Relaxed structures from a DFT study of these cases:
- the reaction O-H* + Ru(EtCp)2 → O-Ru(EtCp)* + EtCpH (Ru(EtCp)2 = bis(ethylcyclopentadienyl)ruthenium) on amorphous TiO2 with 4.1 OH per nm²
- the reaction Ru(EtCp)2 → Ru(EtCp)* + EtCp* (Ru(EtCp)2 = bis(ethylcyclopentadienyl)ruthenium) on amorphous TiO2 with 4.1 OH per nm²
- bis(ethylcyclopentadienyl)ruthenium adsorbed on amorphous TiO2 with 4.1 OH per nm²

They can include metastable forms and reference structures, such as a clean host or a free molecule. Learned potentials proposed many of the starting structures, and made any amorphous part.

A slab (C7H14O75RuTi36), relaxed in r2SCAN+rVV10 with the first 47 atoms held:
133
Lattice="13 0 0 -6.5 11.2583 0 0 0 35" pbc="T T F"
O 7.145 3.862 6
O -3.152 5.491 6.403
O 4.19 3.112 6.476
O 3.922 0.177 6.751
Ti 8.773 4.061 6.781
O -2.293 8.465 6.923
O 9.6 2.466 7.042
Ti 5.65 3.967 7.07
Ti -2.344 6.75 7.476
Ti 3.905 1.723 7.724
O 5.365 5.664 7.66
Ti -2.189 10.043 7.885
O -0.652 6.258 7.987
Ti 9.406 1.253 8.396
O 8.118 4.448 8.43
O 4.618 8.38 8.356
O 4.009 11.092 8.418
O 5.609 2.754 8.466
O 7.615 0.843 8.588
O 2.293 1.978 8.579
O -0.467 9.516 8.633
O -3.709 9.711 8.83
Ti 5.281 6.845 9.042
O 4.681 0.531 9.054
O -3.212 6.684 9.059
O 7.301 7.459 9.077
O 1.489 4.777 9.332
O 6.505 10.214 9.358
Ti 4.756 9.804 9.48
Ti 6.247 1.338 9.596
Ti 8.244 5.801 9.605
Ti 0.102 5.889 9.558
Ti -5.104 9.102 9.731
O 9.808 2.031 9.946
O 3.756 6.204 9.909
Ti 1.299 1.832 10.098
Ti 0.307 9.35 10.187
O 2.165 9.78 10.227
O -0.526 1.768 10.281
O 6.402 5.481 10.282
O 0.693 7.411 10.531
Ti 2.87 4.807 10.566
O -1.097 5.112 10.661
O 4.293 3.589 10.766
O 5.373 8.192 10.752
O -0.17 11.157 10.923
O 1.778 0.325 10.963
O 6.781 2.569 11.077
Ti 10.988 1.422 11.195
O 8.901 5.036 11.154
O 1.806 3.085 11.337
O -1.396 8.985 11.255
O 4.387 10.724 11.274
Ti 5.808 4.257 11.444
O -4.386 8.766 11.436
Ti -2.455 4.951 11.837
Ti 2.663 10.121 11.959
O 10.71 3.054 12.143
O 1.961 5.511 12.103
O 8.77 0.717 12.162
Ti 1.504 7.296 12.304
Ti -2.821 8.58 12.336
O 4.691 5.59 12.369
Ti 5.072 7.507 12.361
O 3.126 8.129 12.366
O 0.934 9.351 12.426
O -2.448 6.761 12.534
Ti -0.754 10.416 12.624
Ti 2.141 0.086 12.729
Ti 7.455 1.833 12.681
O -2.705 10.635 12.719
O 6.794 6.996 13.006
O 11.906 1.178 13.099
Ti 1.861 3.412 13.203
O 6.334 3.893 13.32
O 6.255 0.739 13.477
O 5.451 8.996 13.451
O 2.148 1.659 13.574
O -5.587 10.349 13.64
O -2.246 4.736 13.794
Ti -1.462 3.002 13.882
O 0.251 3.681 13.948
O 0.504 6.913 13.858
O -1.209 9.124 13.894
Ti 5.391 10.801 13.931
H 0.262 5.982 13.989
Ti 7.323 8.377 14.017
O 3.463 10.483 14.036
O 8.382 2.596 14.129
O -3.787 8.176 14.072
O 3.253 4.03 14.212
Ti 4.78 4.955 14.194
Ti -2.938 6.431 14.436
O 4.387 6.692 14.673
H 7.059 0.365 15.035
O 8.509 5.609 15.025
H 4.233 1.732 15.052
Ti 7.489 4.148 15.052
Ti -0.453 8.316 15.346
O 10.79 2.399 15.386
O 1.35 8.881 15.432
O -1.639 6.831 15.546
O 7.845 0.346 15.613
O 5.866 4.627 15.689
O 6.713 8.169 15.708
Ti 2.67 10.035 15.654
O 5.78 11.089 15.686
Ti 9.064 1.861 15.798
H 1.963 0.69 16.032
C 4.055 1.482 16.086
H 6.209 10.337 16.125
Ti 5.011 7.572 16.154
O 8.159 3.183 16.542
O 3.952 8.982 16.46
C 2.848 0.924 16.605
O 9.814 0.344 16.837
O -1.023 9.218 16.763
H 10.786 0.318 16.862
Ru -2.012 10.829 16.901
H 6.006 1.962 17.094
C 4.993 1.59 17.16
H 5.379 5.632 17.464
O 5.021 6.52 17.615
C 3.044 0.671 17.993
C 4.376 1.078 18.353
H 2.336 0.201 18.66
H 6.062 0.83 19.605
C 4.992 1.026 19.707
H 5.216 3.177 19.931
H 4.565 0.189 20.266
C 4.77 2.337 20.467
H 3.706 2.545 20.586
H 5.222 2.288 21.458

A slab (C7H14O75RuTi36), relaxed in r2SCAN+rVV10 with the first 47 atoms held:
133
Lattice="13 0 0 -6.5 11.2583 0 0 0 35" pbc="T T F"
O 7.145 3.862 6
O -3.152 5.491 6.403
O 4.19 3.112 6.476
O 3.922 0.177 6.751
Ti 8.773 4.061 6.781
O -2.293 8.465 6.923
O 9.6 2.466 7.042
Ti 5.65 3.967 7.07
Ti -2.344 6.75 7.476
Ti 3.905 1.723 7.724
O 5.365 5.664 7.66
Ti -2.189 10.043 7.885
O -0.652 6.258 7.987
Ti 9.406 1.253 8.396
O 8.118 4.448 8.43
O 4.618 8.38 8.356
O 4.009 11.092 8.418
O 5.609 2.754 8.466
O 7.615 0.843 8.588
O 2.293 1.978 8.579
O -0.467 9.516 8.633
O -3.709 9.711 8.83
Ti 5.281 6.845 9.042
O 4.681 0.531 9.054
O -3.212 6.684 9.059
O 7.301 7.459 9.077
O 1.489 4.777 9.332
O 6.505 10.214 9.358
Ti 4.756 9.804 9.48
Ti 6.247 1.338 9.596
Ti 8.244 5.801 9.605
Ti 0.102 5.889 9.558
Ti -5.104 9.102 9.731
O 9.808 2.031 9.946
O 3.756 6.204 9.909
Ti 1.299 1.832 10.098
Ti 0.307 9.35 10.187
O 2.165 9.78 10.227
O -0.526 1.768 10.281
O 6.402 5.481 10.282
O 0.693 7.411 10.531
Ti 2.87 4.807 10.566
O -1.097 5.112 10.661
O 4.293 3.589 10.766
O 5.373 8.192 10.752
O -0.17 11.157 10.923
O 1.778 0.325 10.963
O 6.772 2.566 11.072
Ti 10.988 1.422 11.198
O 8.911 5.037 11.153
O -1.41 8.986 11.218
O 1.808 3.078 11.347
O 4.386 10.725 11.276
Ti 5.807 4.261 11.444
O -4.393 8.767 11.434
Ti -2.449 4.954 11.847
Ti 2.662 10.107 11.955
O 8.769 0.714 12.147
O 1.973 5.512 12.101
O 10.698 3.055 12.162
Ti 1.496 7.289 12.305
Ti -2.816 8.57 12.322
O 4.696 5.585 12.383
Ti 5.068 7.509 12.362
O 3.122 8.134 12.373
O 0.926 9.35 12.411
O -2.447 6.757 12.538
Ti -0.773 10.407 12.605
Ti 2.136 0.084 12.73
Ti 7.445 1.809 12.663
O -2.708 10.637 12.704
O 6.791 7.008 12.991
O 11.91 1.18 13.092
Ti 1.876 3.39 13.216
O 6.364 3.898 13.311
O 6.281 0.695 13.493
O 5.425 8.992 13.472
O 2.159 1.644 13.596
O -5.604 10.348 13.63
O -2.211 4.748 13.819
O 0.456 6.87 13.811
O -1.228 9.071 13.82
Ti -1.463 2.998 13.89
H 0.219 5.937 13.94
Ti 5.386 10.806 13.934
O 0.26 3.658 13.952
Ti 7.322 8.382 14.009
O -3.795 8.181 14.059
O 3.444 10.528 14.051
O 8.341 2.517 14.157
O 3.274 4.013 14.223
Ti 4.803 4.932 14.203
Ti -2.925 6.457 14.453
O 4.415 6.659 14.708
H 7.113 0.313 14.904
Ti 7.519 4.136 15.038
O 8.509 5.615 14.991
Ti -0.421 8.352 15.302
O 1.462 8.774 15.299
O 10.759 2.353 15.374
O -1.686 6.923 15.604
Ti 2.686 9.972 15.646
O 7.697 0.268 15.699
O 5.9 4.577 15.699
O 6.734 8.162 15.706
O 5.753 11.097 15.687
Ti 9.049 1.827 15.814
H 6.236 10.382 16.13
Ti 5.045 7.558 16.17
O 8.27 3.226 16.539
O 3.972 8.961 16.481
O -0.739 9.556 16.487
H 4.003 2.103 16.777
O 9.752 0.31 16.864
H 10.722 0.29 16.92
Ru 5.999 0.122 17.212
H 5.428 5.617 17.49
C 4.578 1.633 17.564
O 5.079 6.509 17.633
H 6.366 2.966 17.74
C 5.826 2.097 18.077
H -3.164 11.086 18.099
C 4.22 0.426 18.266
C 6.297 1.156 19.04
C 5.284 0.126 19.168
H 8.273 1.874 19.222
H 1.914 10.602 19.201
C 7.58 1.252 19.798
H -1.158 10.515 19.805
C 1.722 11.165 20.116
H 9.173 0.047 20.631
H 7.386 1.797 20.73
H 1.083 10.559 20.761

A slab (C14H24O75RuTi36), relaxed in r2SCAN+rVV10 with the first 47 atoms held:
150
Lattice="13 0 0 -6.5 11.2583 0 0 0 35" pbc="T T F"
O 7.145 3.862 6
O -3.152 5.491 6.403
O 4.19 3.112 6.476
O 3.922 0.177 6.751
Ti 8.773 4.061 6.781
O -2.293 8.465 6.923
O 9.6 2.466 7.042
Ti 5.65 3.967 7.07
Ti -2.344 6.75 7.476
Ti 3.905 1.723 7.724
O 5.365 5.664 7.66
Ti -2.189 10.043 7.885
O -0.652 6.258 7.987
Ti 9.406 1.253 8.396
O 8.118 4.448 8.43
O 4.618 8.38 8.356
O 4.009 11.092 8.418
O 5.609 2.754 8.466
O 7.615 0.843 8.588
O 2.293 1.978 8.579
O -0.467 9.516 8.633
O -3.709 9.711 8.83
Ti 5.281 6.845 9.042
O 4.681 0.531 9.054
O -3.212 6.684 9.059
O 7.301 7.459 9.077
O 1.489 4.777 9.332
O 6.505 10.214 9.358
Ti 4.756 9.804 9.48
Ti 6.247 1.338 9.596
Ti 8.244 5.801 9.605
Ti 0.102 5.889 9.558
Ti -5.104 9.102 9.731
O 9.808 2.031 9.946
O 3.756 6.204 9.909
Ti 1.299 1.832 10.098
Ti 0.307 9.35 10.187
O 2.165 9.78 10.227
O -0.526 1.768 10.281
O 6.402 5.481 10.282
O 0.693 7.411 10.531
Ti 2.87 4.807 10.566
O -1.097 5.112 10.661
O 4.293 3.589 10.766
O 5.373 8.192 10.752
O -0.17 11.157 10.923
O 1.778 0.325 10.963
O 6.752 2.562 11.068
Ti 10.992 1.451 11.207
O 8.899 5.053 11.158
O -1.428 8.991 11.215
O 1.813 3.06 11.369
Ti 5.819 4.242 11.434
O -4.371 8.735 11.415
O 4.435 10.732 11.365
Ti -2.456 4.962 11.842
Ti 2.589 10.189 12.014
O 8.701 0.778 12.066
O 10.656 3.079 12.15
O 1.962 5.513 12.097
Ti 1.514 7.287 12.301
Ti 5.035 7.464 12.331
O 3.115 8.099 12.344
Ti -2.809 8.571 12.323
O 4.704 5.544 12.396
O 0.913 9.356 12.429
O -2.456 6.759 12.558
Ti -0.771 10.444 12.596
Ti 2.115 0.058 12.724
Ti 7.392 1.838 12.707
O -2.708 10.613 12.766
O 6.794 6.981 12.986
O 11.943 1.255 13.051
Ti 1.851 3.332 13.237
O 6.382 3.837 13.313
O 6.229 0.708 13.501
O 5.37 8.891 13.48
O -5.606 10.254 13.487
Ti 5.105 10.734 13.617
O 2.05 1.588 13.671
O -2.231 4.754 13.812
O -1.189 9.017 13.793
O 3.385 10.575 13.817
Ti -1.464 2.989 13.874
O 0.576 6.951 13.927
O 0.257 3.686 13.983
Ti 7.284 8.368 13.98
H 0.375 6.015 14.093
O -3.823 8.148 14.103
O 8.358 2.476 14.185
O 3.284 3.935 14.208
Ti 4.792 4.881 14.204
Ti -2.944 6.425 14.456
O 4.308 6.587 14.717
Ti 7.531 4.071 15.088
O 8.525 5.563 15.053
Ti -0.468 8.351 15.294
H -0.106 0.475 15.418
O 10.796 2.364 15.37
O 5.712 11.051 15.439
H 6.941 0.132 15.635
O -1.661 6.909 15.6
O 5.893 4.542 15.698
O 6.613 8.153 15.708
Ti 9.083 1.748 15.826
O 1.243 8.85 15.824
O 7.823 0.234 16.014
H -2.194 9.829 16.044
Ti 4.911 7.529 16.16
O -1.315 9.611 16.376
O 8.243 3.125 16.565
H 1.705 6.449 16.586
O 4.034 9.057 16.622
H 10.877 0.255 16.688
O 9.947 0.396 16.941
H -3.823 8.237 16.911
Ti 2.278 9.88 16.929
Ru 6.188 9.786 17.087
H 5.335 5.527 17.302
H -4.184 10.94 17.27
C 1.226 6.175 17.529
H 0.164 6.43 17.46
H 1.286 5.091 17.631
O 5.009 6.404 17.577
H 8.181 7.121 17.825
C -4.247 8.049 17.901
C -5.006 10.544 17.85
H -0.308 8.815 18.203
H 0.213 1.096 18.278
C -5.163 9.17 18.26
C 0.396 0.038 18.404
C 0.654 9.151 18.548
H -2.432 7.109 18.603
H 6.83 0.089 18.673
H 2.954 6.576 18.747
C 1.9 6.858 18.715
C 1.798 8.352 18.769
C 0.985 10.5 18.805
C -3.115 7.9 18.919
H -2.546 8.828 19.002
C 6.649 9.081 19.052
C 6.072 10.395 19.133
C 2.836 9.227 19.181
C 2.337 10.542 19.222
H 9.398 0.178 19.442
H 3.848 8.91 19.375
H 6.257 8.172 19.485
H 1.451 6.477 19.641
H 5.161 10.665 19.643
H -3.503 7.649 19.907

A slab (C7H14O75RuTi36), relaxed in r2SCAN+rVV10 with the first 47 atoms held:
133
Lattice="13 0 0 -6.5 11.2583 0 0 0 35" pbc="T T F"
O 7.145 3.862 6
O -3.152 5.491 6.403
O 4.19 3.112 6.476
O 3.922 0.177 6.751
Ti 8.773 4.061 6.781
O -2.293 8.465 6.923
O 9.6 2.466 7.042
Ti 5.65 3.967 7.07
Ti -2.344 6.75 7.476
Ti 3.905 1.723 7.724
O 5.365 5.664 7.66
Ti -2.189 10.043 7.885
O -0.652 6.258 7.987
Ti 9.406 1.253 8.396
O 8.118 4.448 8.43
O 4.618 8.38 8.356
O 4.009 11.092 8.418
O 5.609 2.754 8.466
O 7.615 0.843 8.588
O 2.293 1.978 8.579
O -0.467 9.516 8.633
O -3.709 9.711 8.83
Ti 5.281 6.845 9.042
O 4.681 0.531 9.054
O -3.212 6.684 9.059
O 7.301 7.459 9.077
O 1.489 4.777 9.332
O 6.505 10.214 9.358
Ti 4.756 9.804 9.48
Ti 6.247 1.338 9.596
Ti 8.244 5.801 9.605
Ti 0.102 5.889 9.558
Ti -5.104 9.102 9.731
O 9.808 2.031 9.946
O 3.756 6.204 9.909
Ti 1.299 1.832 10.098
Ti 0.307 9.35 10.187
O 2.165 9.78 10.227
O -0.526 1.768 10.281
O 6.402 5.481 10.282
O 0.693 7.411 10.531
Ti 2.87 4.807 10.566
O -1.097 5.112 10.661
O 4.293 3.589 10.766
O 5.373 8.192 10.752
O -0.17 11.157 10.923
O 1.778 0.325 10.963
O 6.77 2.558 11.083
O 8.902 5.026 11.148
Ti 10.989 1.422 11.201
O -1.416 8.988 11.175
O 1.808 3.079 11.346
O 4.388 10.723 11.286
Ti 5.81 4.256 11.442
O -4.4 8.787 11.437
Ti -2.452 4.947 11.836
Ti 2.658 10.108 11.958
O 1.968 5.517 12.099
O 8.77 0.712 12.158
O 10.692 3.053 12.161
Ti 1.504 7.29 12.307
Ti -2.793 8.566 12.295
O 4.692 5.58 12.377
Ti 5.071 7.502 12.357
O 3.124 8.138 12.376
O 0.929 9.356 12.425
O -2.462 6.751 12.512
Ti -0.774 10.429 12.597
Ti 2.136 0.068 12.726
Ti 7.445 1.802 12.678
O -2.694 10.648 12.692
O 6.796 6.996 12.97
O 11.904 1.182 13.091
Ti 1.879 3.372 13.217
O 6.347 3.886 13.324
O 6.284 0.687 13.508
O 5.431 8.981 13.465
O 2.153 1.628 13.59
O -5.603 10.338 13.63
O -1.249 9.004 13.722
O -2.185 4.765 13.8
Ti -1.449 3.005 13.884
O 0.562 6.938 13.889
Ti 5.363 10.796 13.919
O 0.274 3.657 13.965
O -3.794 8.163 14.044
Ti 7.333 8.375 13.981
H 0.372 6.003 14.067
O 3.456 10.523 14.102
O 8.346 2.531 14.157
O 3.269 4.008 14.22
Ti 4.793 4.929 14.192
Ti -2.932 6.449 14.435
O 4.399 6.663 14.694
O 8.532 5.585 14.991
H 7.04 0.339 15.106
Ti 7.499 4.133 15.055
Ti -0.548 8.423 15.308
O 10.765 2.419 15.374
O -1.711 6.944 15.613
O 1.299 8.93 15.643
O 5.898 4.648 15.695
O 6.773 8.106 15.685
O 5.781 11.122 15.669
O 7.745 0.305 15.785
Ti 9.054 1.844 15.805
Ti 2.78 9.998 15.793
H 6.349 10.474 16.11
Ti 5.104 7.491 16.161
O -1.085 9.699 16.337
O 4.049 8.912 16.493
O 8.207 3.19 16.554
H 10.896 0.388 16.697
O 9.922 0.374 16.818
Ru 0.641 10.02 17.393
H 5.445 5.592 17.558
O 5.111 6.494 17.665
H -2.671 9.828 18.17
H -1.39 7.71 18.673
H 3.179 9.706 18.834
H 1.368 7.705 18.924
C 1.153 8.759 19.027
C 2.116 9.819 18.973
H 8.343 0.772 19.057
C 1.406 11.044 19.109
H -3.563 8.73 19.231
C -0.147 9.324 19.246
C -2.682 9.369 19.158
C 0.012 10.755 19.288
H 5.728 0.224 19.429
C -1.418 8.547 19.377
H -2.779 10.154 19.91
H -1.433 8.1 20.379

A slab (C7H14O75RuTi36), relaxed in r2SCAN+rVV10 with the first 47 atoms held:
133
Lattice="13 0 0 -6.5 11.2583 0 0 0 35" pbc="T T F"
O 7.145 3.862 6
O -3.152 5.491 6.403
O 4.19 3.112 6.476
O 3.922 0.177 6.751
Ti 8.773 4.061 6.781
O -2.293 8.465 6.923
O 9.6 2.466 7.042
Ti 5.65 3.967 7.07
Ti -2.344 6.75 7.476
Ti 3.905 1.723 7.724
O 5.365 5.664 7.66
Ti -2.189 10.043 7.885
O -0.652 6.258 7.987
Ti 9.406 1.253 8.396
O 8.118 4.448 8.43
O 4.618 8.38 8.356
O 4.009 11.092 8.418
O 5.609 2.754 8.466
O 7.615 0.843 8.588
O 2.293 1.978 8.579
O -0.467 9.516 8.633
O -3.709 9.711 8.83
Ti 5.281 6.845 9.042
O 4.681 0.531 9.054
O -3.212 6.684 9.059
O 7.301 7.459 9.077
O 1.489 4.777 9.332
O 6.505 10.214 9.358
Ti 4.756 9.804 9.48
Ti 6.247 1.338 9.596
Ti 8.244 5.801 9.605
Ti 0.102 5.889 9.558
Ti -5.104 9.102 9.731
O 9.808 2.031 9.946
O 3.756 6.204 9.909
Ti 1.299 1.832 10.098
Ti 0.307 9.35 10.187
O 2.165 9.78 10.227
O -0.526 1.768 10.281
O 6.402 5.481 10.282
O 0.693 7.411 10.531
Ti 2.87 4.807 10.566
O -1.097 5.112 10.661
O 4.293 3.589 10.766
O 5.373 8.192 10.752
O -0.17 11.157 10.923
O 1.778 0.325 10.963
O 6.771 2.558 11.082
O 8.903 5.026 11.148
Ti 10.989 1.422 11.201
O -1.417 8.988 11.173
O 1.808 3.079 11.345
O 4.388 10.722 11.286
Ti 5.81 4.256 11.442
O -4.4 8.787 11.437
Ti -2.452 4.947 11.836
Ti 2.658 10.107 11.958
O 1.968 5.516 12.1
O 8.771 0.712 12.158
O 10.693 3.054 12.16
Ti 1.504 7.29 12.308
Ti -2.793 8.566 12.294
O 4.693 5.58 12.378
Ti 5.071 7.502 12.357
O 3.124 8.137 12.377
O 0.929 9.356 12.424
O -2.462 6.751 12.512
Ti -0.775 10.429 12.596
Ti 2.135 0.069 12.726
Ti 7.446 1.803 12.677
O -2.695 10.648 12.693
O 6.796 6.998 12.97
O 11.901 1.182 13.092
Ti 1.878 3.374 13.216
O 6.349 3.886 13.323
O 6.284 0.688 13.507
O 5.428 8.981 13.465
O 2.152 1.63 13.589
O -5.605 10.339 13.628
O -1.248 9.001 13.717
O -2.188 4.765 13.802
Ti -1.45 3.005 13.884
O 0.564 6.941 13.891
Ti 5.357 10.795 13.92
O 0.273 3.658 13.964
O -3.795 8.164 14.044
Ti 7.333 8.377 13.98
H 0.373 6.007 14.072
O 3.453 10.521 14.106
O 8.348 2.531 14.156
O 3.27 4.007 14.219
Ti 4.794 4.927 14.193
Ti -2.933 6.449 14.436
O 4.403 6.66 14.697
O 8.53 5.588 14.992
H 7.039 0.347 15.094
Ti 7.501 4.133 15.055
Ti -0.555 8.431 15.312
O 10.766 2.416 15.375
O -1.713 6.949 15.615
O 5.898 4.639 15.696
O 6.772 8.112 15.685
O 1.29 8.934 15.657
O 5.778 11.118 15.67
O 7.738 0.309 15.779
Ti 9.055 1.842 15.803
Ti 2.775 9.996 15.799
H 6.347 10.469 16.108
Ti 5.106 7.493 16.162
O -1.102 9.717 16.323
O 4.043 8.908 16.497
O 8.211 3.189 16.553
H 10.894 0.379 16.695
O 9.92 0.369 16.818
Ru 0.621 10.055 17.383
H 5.458 5.59 17.548
O 5.125 6.492 17.663
H -2.692 10.292 18.104
H -1.69 8.05 18.681
H 3.077 9.485 18.862
H 8.525 0.698 19.015
H 1.036 7.712 19.009
C 2.033 9.727 18.987
C 0.95 8.788 19.066
C -2.779 9.864 19.103
C 1.474 11.032 19.083
H -3.733 9.341 19.171
C 0.051 10.912 19.249
C -0.271 9.512 19.253
H 5.855 0.471 19.359
C -1.63 8.9 19.368
H -2.793 10.675 19.834
H -1.719 8.481 20.378
